Relaxed crystal structures

Ca12Ti11Ge(BO3)24 (P-1), relaxed in r2SCAN:
{"group": "P-1", "cell": {"a": 10.769, "b": 11.273, "c": 11.273, "alpha": 79.47, "beta": 73.29, "gamma": 73.29}, "sites": [["Ca", "2i", 0.1252, 0.6239, 0.6259], ["Ca", "2i", 0.126, 0.2927, 0.9565], ["Ca", "2i", 0.1263, 0.9569, 0.2911], ["Ca", "2i", 0.3743, 0.5425, 0.2087], ["Ca", "2i", 0.3756, 0.2084, 0.541], ["Ca", "2i", 0.3761, 0.8743, 0.873], ["Ti", "1a", 0, 0, 0], ["Ti", "2i", 0.0003, 0.3328, 0.667], ["Ti", "2i", 0.2496, 0.25, 0.25], ["Ti", "2i", 0.2505, 0.5832, 0.9149], ["Ti", "2i", 0.2508, 0.9152, 0.5832], ["Ti", "2i", 0.4992, 0.8324, 0.1671], ["Ge", "1h", 0.5, 0.5, 0.5], ["B", "2i", 0.0763, 0.8159, 0.8155], ["B", "2i", 0.0774, 0.1479, 0.482], ["B", "2i", 0.0774, 0.4821, 0.1477], ["B", "2i", 0.1731, 0.4351, 0.4347], ["B", "2i", 0.1732, 0.7677, 0.1001], ["B", "2i", 0.1741, 0.1001, 0.7677], ["B", "2i", 0.327, 0.0653, 0.0649], ["B", "2i", 0.3302, 0.7279, 0.4007], ["B", "2i", 0.3311, 0.4003, 0.7279], ["B", "2i", 0.4226, 0.0177, 0.351], ["B", "2i", 0.4227, 0.3518, 0.0183], ["B", "2i", 0.424, 0.6809, 0.6811], ["O", "2i", 0.0012, 0.8115, 0.4063], ["O", "2i", 0.0018, 0.4766, 0.7411], ["O", "2i", 0.0031, 0.144, 0.073], ["O", "2i", 0.086, 0.2304, 0.3757], ["O", "2i", 0.0863, 0.898, 0.709], ["O", "2i", 0.0866, 0.5633, 0.0406], ["O", "2i", 0.1108, 0.5594, 0.4407], ["O", "2i", 0.1108, 0.8918, 0.1073], ["O", "2i", 0.112, 0.2245, 0.7737], ["O", "2i", 0.1393, 0.3578, 0.1419], ["O", "2i", 0.1392, 0.6919, 0.8085], ["O", "2i", 0.14, 0.0237, 0.4751], ["O", "2i", 0.1634, 0.6858, 0.2066], ["O", "2i", 0.1642, 0.0184, 0.8743], ["O", "2i", 0.1639, 0.3535, 0.5416], ["O", "2i", 0.2482, 0.106, 0.1765], ["O", "2i", 0.2486, 0.4409, 0.8387], ["O", "2i", 0.2498, 0.7699, 0.5111], ["O", "2i", 0.252, 0.3939, 0.3235], ["O", "2i", 0.2525, 0.7274, 0.9885], ["O", "2i", 0.2541, 0.059, 0.6567], ["O", "2i", 0.3367, 0.1476, 0.9585], ["O", "2i", 0.3366, 0.8091, 0.2931], ["O", "2i", 0.3403, 0.484, 0.6221], ["O", "2i", 0.3601, 0.476, 0.0242], ["O", "2i", 0.3607, 0.142, 0.3575], ["O", "2i", 0.3645, 0.8059, 0.6879], ["O", "2i", 0.3883, 0.9408, 0.059], ["O", "2i", 0.3918, 0.2758, 0.7232], ["O", "2i", 0.3947, 0.6038, 0.3931], ["O", "2i", 0.4137, 0.27, 0.1248], ["O", "2i", 0.4138, 0.9356, 0.4572], ["O", "2i", 0.4148, 0.6004, 0.7885], ["O", "2i", 0.4982, 0.3586, 0.4317], ["O", "2i", 0.4981, 0.6889, 0.093], ["O", "2i", 0.4991, 0.0231, 0.7606]]}

Ca12PbTi11(BO3)24 (P-1), relaxed in r2SCAN:
{"group": "P-1", "cell": {"a": 10.819, "b": 11.319, "c": 11.321, "alpha": 79.46, "beta": 73.26, "gamma": 73.26}, "sites": [["Ca", "2i", 0.124, 0.9608, 0.298], ["Ca", "2i", 0.1272, 0.623, 0.6212], ["Ca", "2i", 0.1289, 0.2962, 0.954], ["Ca", "2i", 0.3773, 0.2099, 0.5384], ["Ca", "2i", 0.3772, 0.5377, 0.2095], ["Ca", "2i", 0.3815, 0.869, 0.8757], ["Pb", "1a", 0, 0, 0], ["Ti", "1h", 0.5, 0.5, 0.5], ["Ti", "2i", 0.0006, 0.6655, 0.3322], ["Ti", "2i", 0.2492, 0.2499, 0.2498], ["Ti", "2i", 0.2493, 0.5842, 0.916], ["Ti", "2i", 0.2511, 0.918, 0.5827], ["Ti", "2i", 0.4995, 0.8341, 0.1655], ["B", "2i", 0.0757, 0.1511, 0.4834], ["B", "2i", 0.0765, 0.4817, 0.1476], ["B", "2i", 0.0776, 0.8104, 0.8119], ["B", "2i", 0.1721, 0.4334, 0.4355], ["B", "2i", 0.1762, 0.7636, 0.1052], ["B", "2i", 0.1792, 0.1022, 0.7634], ["B", "2i", 0.3269, 0.733, 0.3981], ["B", "2i", 0.328, 0.066, 0.0659], ["B", "2i", 0.3294, 0.3977, 0.7313], ["B", "2i", 0.4224, 0.3533, 0.0168], ["B", "2i", 0.4222, 0.686, 0.6845], ["B", "2i", 0.4235, 0.0178, 0.3494], ["O", "2i", 0.0044, 0.4765, 0.7424], ["O", "2i", 0.0044, 0.8073, 0.4064], ["O", "2i", 0.0072, 0.158, 0.076], ["O", "2i", 0.0855, 0.231, 0.376], ["O", "2i", 0.0866, 0.5621, 0.0402], ["O", "2i", 0.0885, 0.8978, 0.7105], ["O", "2i", 0.1092, 0.2236, 0.775], ["O", "2i", 0.1089, 0.557, 0.4408], ["O", "2i", 0.1193, 0.8865, 0.1212], ["O", "2i", 0.1369, 0.0268, 0.4789], ["O", "2i", 0.1393, 0.358, 0.1426], ["O", "2i", 0.1445, 0.6882, 0.802], ["O", "2i", 0.1635, 0.3529, 0.5426], ["O", "2i", 0.1667, 0.6773, 0.2076], ["O", "2i", 0.1827, 0.017, 0.8664], ["O", "2i", 0.2476, 0.7288, 0.9899], ["O", "2i", 0.2477, 0.7751, 0.5087], ["O", "2i", 0.2503, 0.1052, 0.178], ["O", "2i", 0.2517, 0.3923, 0.3251], ["O", "2i", 0.2526, 0.4395, 0.8423], ["O", "2i", 0.2537, 0.0651, 0.6499], ["O", "2i", 0.3366, 0.8138, 0.2914], ["O", "2i", 0.3375, 0.1495, 0.961], ["O", "2i", 0.3377, 0.4789, 0.6248], ["O", "2i", 0.3612, 0.4774, 0.0221], ["O", "2i", 0.362, 0.1419, 0.3557], ["O", "2i", 0.3625, 0.8105, 0.6887], ["O", "2i", 0.3882, 0.6086, 0.3934], ["O", "2i", 0.3897, 0.2736, 0.7258], ["O", "2i", 0.3906, 0.9424, 0.058], ["O", "2i", 0.4106, 0.2733, 0.1242], ["O", "2i", 0.4134, 0.6064, 0.792], ["O", "2i", 0.4135, 0.936, 0.4555], ["O", "2i", 0.4965, 0.6892, 0.0927], ["O", "2i", 0.4978, 0.0227, 0.7617], ["O", "2i", 0.4993, 0.357, 0.4256]]}

CaPb(BO3)2 (R-3), no spin, relaxed in r2SCAN:
{"group": "R-3", "cell": {"a": 4.952, "c": 16.472}, "sites": [["Ca", "3a", 0, 0, 0], ["Pb", "3b", 0, 0, 0.5], ["B", "6c", 0, 0, 0.2419], ["O", "18f", 0.05, 0.395, 0.9109]]}

Ca12ThTi11(BO3)24 (P-1), relaxed in r2SCAN:
{"group": "P-1", "cell": {"a": 10.878, "b": 11.34, "c": 11.348, "alpha": 79.35, "beta": 73.08, "gamma": 73.08}, "sites": [["Ca", "2i", 0.1251, 0.9612, 0.3021], ["Ca", "2i", 0.1291, 0.621, 0.6183], ["Ca", "2i", 0.1316, 0.2996, 0.9526], ["Ca", "2i", 0.3793, 0.2111, 0.5356], ["Ca", "2i", 0.3788, 0.5344, 0.2105], ["Ca", "2i", 0.3864, 0.8662, 0.8753], ["Th", "1a", 0, 0, 0], ["Ti", "1h", 0.5, 0.5, 0.5], ["Ti", "2i", 0.0009, 0.6649, 0.3311], ["Ti", "2i", 0.249, 0.2502, 0.2499], ["Ti", "2i", 0.2489, 0.5851, 0.9154], ["Ti", "2i", 0.2512, 0.9192, 0.5824], ["Ti", "2i", 0.4992, 0.8344, 0.1646], ["B", "2i", 0.075, 0.1529, 0.4844], ["B", "2i", 0.0748, 0.8057, 0.8085], ["B", "2i", 0.0765, 0.482, 0.147], ["B", "2i", 0.1712, 0.4326, 0.4364], ["B", "2i", 0.1815, 0.7608, 0.1091], ["B", "2i", 0.1871, 0.1035, 0.7602], ["B", "2i", 0.327, 0.7334, 0.398], ["B", "2i", 0.3295, 0.0668, 0.0666], ["B", "2i", 0.3312, 0.3969, 0.731], ["B", "2i", 0.4209, 0.6873, 0.6846], ["B", "2i", 0.4222, 0.355, 0.016], ["B", "2i", 0.4236, 0.0175, 0.3483], ["O", "2i", 0.0061, 0.476, 0.7438], ["O", "2i", 0.0056, 0.8052, 0.4058], ["O", "2i", 0.0149, 0.1643, 0.0823], ["O", "2i", 0.0851, 0.2321, 0.3765], ["O", "2i", 0.0868, 0.5615, 0.0388], ["O", "2i", 0.089, 0.8979, 0.7111], ["O", "2i", 0.1069, 0.5558, 0.4409], ["O", "2i", 0.1088, 0.2225, 0.7757], ["O", "2i", 0.1311, 0.8829, 0.1271], ["O", "2i", 0.1356, 0.0286, 0.4806], ["O", "2i", 0.1404, 0.3586, 0.1429], ["O", "2i", 0.1485, 0.6856, 0.7973], ["O", "2i", 0.1633, 0.353, 0.544], ["O", "2i", 0.1684, 0.671, 0.2077], ["O", "2i", 0.1965, 0.0205, 0.8629], ["O", "2i", 0.2447, 0.7305, 0.9901], ["O", "2i", 0.2472, 0.7766, 0.508], ["O", "2i", 0.2521, 0.3911, 0.3267], ["O", "2i", 0.2528, 0.1047, 0.1795], ["O", "2i", 0.2548, 0.0679, 0.6449], ["O", "2i", 0.2563, 0.4396, 0.842], ["O", "2i", 0.3376, 0.8134, 0.2912], ["O", "2i", 0.3387, 0.1515, 0.9629], ["O", "2i", 0.3389, 0.4776, 0.6243], ["O", "2i", 0.3614, 0.4792, 0.0205], ["O", "2i", 0.3633, 0.1418, 0.3546], ["O", "2i", 0.3625, 0.8121, 0.6875], ["O", "2i", 0.3874, 0.6086, 0.3943], ["O", "2i", 0.3898, 0.2727, 0.7259], ["O", "2i", 0.3921, 0.9434, 0.0573], ["O", "2i", 0.4087, 0.2762, 0.1241], ["O", "2i", 0.413, 0.609, 0.7926], ["O", "2i", 0.4129, 0.9355, 0.4541], ["O", "2i", 0.4953, 0.6888, 0.0924], ["O", "2i", 0.4983, 0.0231, 0.7628], ["O", "2i", 0.4988, 0.6428, 0.575]]}

Ca12Ti11Sn(BO3)24 (P-1), relaxed in r2SCAN:
{"group": "P-1", "cell": {"a": 10.794, "b": 11.303, "c": 11.303, "alpha": 79.48, "beta": 73.3, "gamma": 73.3}, "sites": [["Ca", "2i", 0.1212, 0.6281, 0.625], ["Ca", "2i", 0.1239, 0.2909, 0.9598], ["Ca", "2i", 0.1241, 0.9602, 0.291], ["Ca", "2i", 0.373, 0.2056, 0.5439], ["Ca", "2i", 0.374, 0.8759, 0.8768], ["Ca", "2i", 0.3753, 0.5406, 0.2047], ["Ti", "1a", 0, 0, 0], ["Ti", "2i", 0.0002, 0.6664, 0.334], ["Ti", "2i", 0.2504, 0.2501, 0.25], ["Ti", "2i", 0.2496, 0.5826, 0.9167], ["Ti", "2i", 0.2504, 0.916, 0.5837], ["Ti", "2i", 0.4996, 0.8338, 0.1674], ["Sn", "1h", 0.5, 0.5, 0.5], ["B", "2i", 0.0774, 0.1475, 0.4826], ["B", "2i", 0.0767, 0.4822, 0.1496], ["B", "2i", 0.0773, 0.8148, 0.8155], ["B", "2i", 0.1718, 0.1016, 0.7683], ["B", "2i", 0.1725, 0.4343, 0.4343], ["B", "2i", 0.1731, 0.7674, 0.1015], ["B", "2i", 0.3241, 0.3987, 0.734], ["B", "2i", 0.3258, 0.7337, 0.3968], ["B", "2i", 0.3275, 0.066, 0.0649], ["B", "2i", 0.4232, 0.0182, 0.3518], ["B", "2i", 0.4229, 0.6869, 0.6858], ["B", "2i", 0.4237, 0.3501, 0.0172], ["O", "2i", 0.0015, 0.1434, 0.0738], ["O", "2i", 0.0022, 0.477, 0.7393], ["O", "2i", 0.0027, 0.8108, 0.407], ["O", "2i", 0.0865, 0.564, 0.0433], ["O", "2i", 0.0864, 0.8954, 0.7085], ["O", "2i", 0.088, 0.2285, 0.3757], ["O", "2i", 0.11, 0.5582, 0.4415], ["O", "2i", 0.1107, 0.2257, 0.7742], ["O", "2i", 0.1114, 0.8916, 0.107], ["O", "2i", 0.1385, 0.3581, 0.1434], ["O", "2i", 0.1384, 0.6905, 0.8102], ["O", "2i", 0.139, 0.0235, 0.4768], ["O", "2i", 0.163, 0.0201, 0.8748], ["O", "2i", 0.1632, 0.3517, 0.54], ["O", "2i", 0.1636, 0.6862, 0.2081], ["O", "2i", 0.247, 0.4373, 0.8464], ["O", "2i", 0.2482, 0.107, 0.1757], ["O", "2i", 0.2498, 0.0603, 0.6572], ["O", "2i", 0.2504, 0.7716, 0.51], ["O", "2i", 0.2508, 0.3944, 0.3226], ["O", "2i", 0.2523, 0.726, 0.9906], ["O", "2i", 0.327, 0.4829, 0.6295], ["O", "2i", 0.3347, 0.818, 0.2923], ["O", "2i", 0.3364, 0.1472, 0.9581], ["O", "2i", 0.3586, 0.8102, 0.6943], ["O", "2i", 0.3608, 0.1421, 0.3574], ["O", "2i", 0.362, 0.4742, 0.0225], ["O", "2i", 0.3861, 0.6102, 0.3851], ["O", "2i", 0.3901, 0.2758, 0.725], ["O", "2i", 0.3901, 0.9422, 0.0591], ["O", "2i", 0.4129, 0.6024, 0.7899], ["O", "2i", 0.4141, 0.2693, 0.1242], ["O", "2i", 0.4135, 0.9371, 0.4588], ["O", "2i", 0.4957, 0.3488, 0.4265], ["O", "2i", 0.4968, 0.0232, 0.7588], ["O", "2i", 0.4968, 0.6912, 0.0935]]}

Ca12ZrTi11(BO3)24 (P-1), relaxed in r2SCAN:
{"group": "P-1", "cell": {"a": 10.796, "b": 11.313, "c": 11.314, "alpha": 79.5, "beta": 73.34, "gamma": 73.34}, "sites": [["Ca", "2i", 0.1247, 0.9595, 0.2955], ["Ca", "2i", 0.1273, 0.2947, 0.9561], ["Ca", "2i", 0.1267, 0.6235, 0.622], ["Ca", "2i", 0.3767, 0.2097, 0.5391], ["Ca", "2i", 0.3767, 0.5389, 0.2086], ["Ca", "2i", 0.3791, 0.8715, 0.8753], ["Zr", "1a", 0, 0, 0], ["Ti", "1h", 0.5, 0.5, 0.5], ["Ti", "2i", 0.0004, 0.3344, 0.6672], ["Ti", "2i", 0.2495, 0.2499, 0.2501], ["Ti", "2i", 0.2502, 0.5832, 0.9163], ["Ti", "2i", 0.2505, 0.9172, 0.5823], ["Ti", "2i", 0.4997, 0.8338, 0.1658], ["B", "2i", 0.0762, 0.1502, 0.483], ["B", "2i", 0.0766, 0.4817, 0.1481], ["B", "2i", 0.0771, 0.8105, 0.8119], ["B", "2i", 0.1725, 0.4341, 0.4348], ["B", "2i", 0.1768, 0.7637, 0.1047], ["B", "2i", 0.1791, 0.1025, 0.7635], ["B", "2i", 0.3271, 0.7323, 0.3977], ["B", "2i", 0.3276, 0.066, 0.0658], ["B", "2i", 0.3289, 0.3977, 0.7316], ["B", "2i", 0.4222, 0.6855, 0.6846], ["B", "2i", 0.4235, 0.0177, 0.3499], ["B", "2i", 0.423, 0.3519, 0.0174], ["O", "2i", 0.0031, 0.8086, 0.4063], ["O", "2i", 0.0039, 0.477, 0.7416], ["O", "2i", 0.005, 0.152, 0.0774], ["O", "2i", 0.086, 0.2312, 0.3762], ["O", "2i", 0.0866, 0.5626, 0.041], ["O", "2i", 0.0875, 0.8957, 0.7081], ["O", "2i", 0.1093, 0.5576, 0.4407], ["O", "2i", 0.1123, 0.2252, 0.7731], ["O", "2i", 0.1183, 0.8872, 0.1146], ["O", "2i", 0.1376, 0.0261, 0.4773], ["O", "2i", 0.1392, 0.358, 0.1427], ["O", "2i", 0.1436, 0.6881, 0.8041], ["O", "2i", 0.1639, 0.3532, 0.5416], ["O", "2i", 0.1653, 0.6792, 0.2082], ["O", "2i", 0.1753, 0.0201, 0.8688], ["O", "2i", 0.2479, 0.7741, 0.5083], ["O", "2i", 0.2493, 0.1056, 0.1775], ["O", "2i", 0.2515, 0.7263, 0.9909], ["O", "2i", 0.2521, 0.393, 0.3243], ["O", "2i", 0.2516, 0.4388, 0.8428], ["O", "2i", 0.2534, 0.0633, 0.6509], ["O", "2i", 0.3364, 0.8134, 0.2912], ["O", "2i", 0.3369, 0.1488, 0.9604], ["O", "2i", 0.3373, 0.4791, 0.6251], ["O", "2i", 0.3614, 0.8098, 0.6896], ["O", "2i", 0.3618, 0.1417, 0.3563], ["O", "2i", 0.3616, 0.4759, 0.0228], ["O", "2i", 0.3886, 0.6081, 0.3928], ["O", "2i", 0.3901, 0.2738, 0.7255], ["O", "2i", 0.39, 0.9423, 0.0584], ["O", "2i", 0.412, 0.2713, 0.1244], ["O", "2i", 0.4137, 0.605, 0.7915], ["O", "2i", 0.4136, 0.9356, 0.4558], ["O", "2i", 0.4968, 0.6898, 0.0927], ["O", "2i", 0.4977, 0.0227, 0.7612], ["O", "2i", 0.4993, 0.3566, 0.426]]}

Ca12Ti11Si(BO3)24 (P-1), relaxed in r2SCAN:
{"group": "P-1", "cell": {"a": 10.752, "b": 11.253, "c": 11.254, "alpha": 79.47, "beta": 73.28, "gamma": 73.29}, "sites": [["Ca", "2i", 0.1272, 0.2938, 0.9544], ["Ca", "2i", 0.1279, 0.6205, 0.6269], ["Ca", "2i", 0.1278, 0.9547, 0.2911], ["Ca", "2i", 0.3732, 0.5444, 0.2115], ["Ca", "2i", 0.3777, 0.2102, 0.5386], ["Ca", "2i", 0.3776, 0.8733, 0.8706], ["Ti", "1a", 0, 0, 0], ["Ti", "2i", 0.0008, 0.3322, 0.6677], ["Ti", "2i", 0.249, 0.2499, 0.25], ["Ti", "2i", 0.2513, 0.5835, 0.9136], ["Ti", "2i", 0.2511, 0.9146, 0.5829], ["Ti", "2i", 0.4989, 0.8312, 0.1669], ["Si", "1h", 0.5, 0.5, 0.5], ["B", "2i", 0.0758, 0.8167, 0.8154], ["B", "2i", 0.0774, 0.1481, 0.4815], ["B", "2i", 0.0778, 0.4821, 0.1463], ["B", "2i", 0.1734, 0.4357, 0.435], ["B", "2i", 0.1732, 0.768, 0.099], ["B", "2i", 0.1759, 0.0991, 0.7672], ["B", "2i", 0.3266, 0.0648, 0.0649], ["B", "2i", 0.3324, 0.7239, 0.4031], ["B", "2i", 0.3349, 0.4013, 0.7239], ["B", "2i", 0.422, 0.0174, 0.3502], ["B", "2i", 0.422, 0.3531, 0.0192], ["B", "2i", 0.4255, 0.6771, 0.6782], ["O", "2i", 0.0001, 0.812, 0.4059], ["O", "2i", 0.0013, 0.4762, 0.7425], ["O", "2i", 0.0041, 0.1444, 0.0725], ["O", "2i", 0.0846, 0.2316, 0.3757], ["O", "2i", 0.0863, 0.8998, 0.7093], ["O", "2i", 0.0867, 0.5629, 0.0387], ["O", "2i", 0.1104, 0.892, 0.1074], ["O", "2i", 0.1114, 0.5603, 0.4402], ["O", "2i", 0.1132, 0.2236, 0.7733], ["O", "2i", 0.1397, 0.3575, 0.1408], ["O", "2i", 0.14, 0.6929, 0.8073], ["O", "2i", 0.1407, 0.0238, 0.474], ["O", "2i", 0.163, 0.6856, 0.2055], ["O", "2i", 0.1651, 0.0173, 0.8739], ["O", "2i", 0.1646, 0.3549, 0.5427], ["O", "2i", 0.2479, 0.1055, 0.1769], ["O", "2i", 0.2493, 0.4435, 0.8334], ["O", "2i", 0.2491, 0.7689, 0.5117], ["O", "2i", 0.2528, 0.3936, 0.3241], ["O", "2i", 0.2526, 0.7283, 0.9871], ["O", "2i", 0.257, 0.058, 0.6563], ["O", "2i", 0.337, 0.1479, 0.9587], ["O", "2i", 0.3377, 0.8028, 0.2934], ["O", "2i", 0.3495, 0.4834, 0.617], ["O", "2i", 0.3587, 0.4772, 0.0255], ["O", "2i", 0.3605, 0.1418, 0.3575], ["O", "2i", 0.3689, 0.8032, 0.6835], ["O", "2i", 0.387, 0.9398, 0.059], ["O", "2i", 0.3925, 0.2756, 0.7221], ["O", "2i", 0.3992, 0.5997, 0.3996], ["O", "2i", 0.4133, 0.2705, 0.1253], ["O", "2i", 0.4139, 0.9346, 0.456], ["O", "2i", 0.4164, 0.5993, 0.7879], ["O", "2i", 0.4992, 0.6873, 0.0926], ["O", "2i", 0.4993, 0.9769, 0.2381], ["O", "2i", 0.4995, 0.366, 0.4339]]}

Ca12HfTi11(BO3)24 (P-1), relaxed in r2SCAN:
{"group": "P-1", "cell": {"a": 10.797, "b": 11.313, "c": 11.313, "alpha": 79.49, "beta": 73.33, "gamma": 73.33}, "sites": [["Ca", "2i", 0.1247, 0.9593, 0.295], ["Ca", "2i", 0.127, 0.2944, 0.9564], ["Ca", "2i", 0.1265, 0.6237, 0.6223], ["Ca", "2i", 0.3765, 0.2095, 0.5394], ["Ca", "2i", 0.3765, 0.5393, 0.2085], ["Ca", "2i", 0.3785, 0.872, 0.8752], ["Hf", "1a", 0, 0, 0], ["Ti", "1h", 0.5, 0.5, 0.5], ["Ti", "2i", 0.0003, 0.3342, 0.6671], ["Ti", "2i", 0.2496, 0.2499, 0.2501], ["Ti", "2i", 0.2502, 0.5832, 0.9163], ["Ti", "2i", 0.2504, 0.9171, 0.5824], ["Ti", "2i", 0.4997, 0.8338, 0.1659], ["B", "2i", 0.0764, 0.1501, 0.4829], ["B", "2i", 0.0767, 0.4818, 0.1482], ["B", "2i", 0.0771, 0.8111, 0.8123], ["B", "2i", 0.1725, 0.4341, 0.4348], ["B", "2i", 0.1763, 0.7641, 0.1043], ["B", "2i", 0.1783, 0.1023, 0.764], ["B", "2i", 0.3271, 0.7323, 0.3978], ["B", "2i", 0.3276, 0.0659, 0.0658], ["B", "2i", 0.3286, 0.3978, 0.7317], ["B", "2i", 0.4223, 0.6854, 0.6846], ["B", "2i", 0.4234, 0.0177, 0.3501], ["B", "2i", 0.423, 0.3517, 0.0175], ["O", "2i", 0.0029, 0.8089, 0.4063], ["O", "2i", 0.0044, 0.151, 0.0768], ["O", "2i", 0.0036, 0.477, 0.7414], ["O", "2i", 0.0861, 0.2311, 0.3761], ["O", "2i", 0.0866, 0.5627, 0.0412], ["O", "2i", 0.0873, 0.8958, 0.7082], ["O", "2i", 0.1094, 0.5577, 0.4408], ["O", "2i", 0.1121, 0.2252, 0.7731], ["O", "2i", 0.1171, 0.8877, 0.1136], ["O", "2i", 0.1378, 0.026, 0.4771], ["O", "2i", 0.1393, 0.358, 0.1426], ["O", "2i", 0.143, 0.6884, 0.8048], ["O", "2i", 0.1638, 0.3532, 0.5415], ["O", "2i", 0.1651, 0.6801, 0.2082], ["O", "2i", 0.1737, 0.02, 0.8694], ["O", "2i", 0.248, 0.7739, 0.5085], ["O", "2i", 0.2491, 0.1057, 0.1774], ["O", "2i", 0.2511, 0.4388, 0.8429], ["O", "2i", 0.2521, 0.3931, 0.3241], ["O", "2i", 0.2516, 0.7263, 0.9909], ["O", "2i", 0.2533, 0.063, 0.6515], ["O", "2i", 0.3364, 0.8134, 0.2913], ["O", "2i", 0.3368, 0.1486, 0.9602], ["O", "2i", 0.3372, 0.4793, 0.6252], ["O", "2i", 0.3615, 0.4757, 0.023], ["O", "2i", 0.3613, 0.8096, 0.6897], ["O", "2i", 0.3617, 0.1417, 0.3565], ["O", "2i", 0.3887, 0.6081, 0.3927], ["O", "2i", 0.39, 0.2739, 0.7256], ["O", "2i", 0.3899, 0.9422, 0.0585], ["O", "2i", 0.4122, 0.2711, 0.1244], ["O", "2i", 0.4137, 0.6047, 0.7914], ["O", "2i", 0.4136, 0.9357, 0.456], ["O", "2i", 0.497, 0.6898, 0.0928], ["O", "2i", 0.4977, 0.0227, 0.7611], ["O", "2i", 0.4992, 0.3565, 0.426]]}
